Relaxed surfaces of GeSiS4 (I-4)

Miller indices refer to the conventional cell with roughly a = 5.5 Å, c = 8.9 Å. A slab's termination, or an adsorbate's site, needn't be the most stable one. Unless it was free, the lattice is the bulk crystal's, which may come from another functional.

A (001) slab (8 Ge, 32 S and 8 Si atoms), relaxed in r2SCAN:
48
Lattice="7.9429 0 0 0 7.9429 0 0 0 31.6028" pbc="T T F"
Ge 0.405 6.619 7.725
S 2.036 0.412 7.757
S 2.944 3.892 7.949
S 6.153 7.53 7.881
S 5.04 4.02 8.032
Si 2.289 2.073 9.026
Si 5.532 5.9 9.052
S 0.288 2.261 9.813
S 7.476 5.861 10.109
S 3.836 6.088 10.293
S 3.918 1.961 10.388
Ge 0.029 3.94 11.242
Ge 3.911 0.033 11.437
S 6.068 3.774 12.409
S 1.888 4.158 12.447
S 5.854 0.089 12.549
S 1.975 7.848 12.558
Si 5.962 1.965 13.549
Si 1.918 5.979 13.574
S 4.099 2.076 14.591
S 3.781 5.891 14.617
S 7.776 1.915 14.661
S 0.095 6.014 14.673
Ge 3.945 3.976 15.75
Ge 7.9 7.94 15.801
S 2.024 3.839 16.885
S 5.868 4.101 16.883
S 5.986 7.785 16.936
S 1.858 0.16 16.958
Si 1.971 2.024 17.998
Si 5.9 5.923 17.982
S 3.846 1.916 19
S 4.03 5.98 18.995
S 0.161 2.134 19.137
S 7.72 5.897 19.109
Ge 3.902 7.918 20.114
Ge 7.94 4.035 20.309
S 1.975 7.925 21.164
S 5.79 7.843 21.257
S 6.019 3.537 21.443
S 1.677 4.292 21.738
Si 5.979 1.594 22.501
Si 1.863 6.294 22.525
S 7.858 1.1 23.52
S 0.044 6.946 23.603
S 4.35 2.215 23.676
Ge 5.262 4.408 23.825
S 3.525 6.039 23.793

A (100) slab (10 Ge, 40 S and 10 Si atoms), relaxed in r2SCAN with the first 24 atoms held:
60
Lattice="5.6165 0 0 0 17.7028 0 0 0 27.9411" pbc="T T F"
Ge 2.808 4.426 11.214
Si 0 6.639 11.214
Ge 2.808 13.277 11.214
Si 0 15.49 11.214
S 4.264 5.565 12.466
S 4.264 14.417 12.466
S 1.253 7.712 12.566
S 1.253 16.563 12.566
S 1.556 3.286 12.669
S 1.556 12.138 12.669
S 4.161 1.14 12.769
S 4.161 9.991 12.769
Ge 0 0 14.022
Si 2.808 2.213 14.022
Ge 0 8.851 14.022
Si 2.808 11.064 14.022
S 1.456 1.14 15.275
S 1.456 9.991 15.275
S 4.061 3.286 15.375
S 4.061 12.138 15.375
S 4.364 7.712 15.478
S 4.364 16.563 15.478
S 1.353 5.565 15.577
S 1.353 14.417 15.577
S 1.487 8.847 6.678
S 1.596 10.933 6.687
S 1.523 3.426 6.973
S 4.16 1.23 7.187
S 4.34 10.061 7.404
Si 2.625 2.425 8.245
Si 2.78 10.859 8.525
Ge 0.212 8.964 8.564
Ge 5.304 0.547 8.877
S 3.931 12.361 9.526
S 1.638 0.954 9.625
S 4.008 3.248 9.728
S 4.484 7.579 9.686
S 4.311 16.565 9.868
S 1.366 5.56 9.969
S 1.577 9.963 10.013
S 1.332 14.438 9.962
Ge 2.784 4.408 16.828
Si 0.008 6.645 16.849
Ge 2.852 13.315 16.822
Si 0.043 15.563 16.823
S 4.268 5.523 18.083
S 4.31 14.474 18.089
S 1.381 16.662 18.099
S 1.186 7.718 18.212
S 1.656 3.195 18.431
S 1.573 12.266 18.364
S 4.101 0.997 18.477
S 4.411 10.212 18.451
Ge 0.554 0.831 18.996
Si 2.594 10.65 19.218
Si 3.143 2.406 19.913
Ge 5.376 8.496 19.921
S 1.629 9.861 20.821
S 1.602 1.176 20.868
S 4.246 3.503 21.097
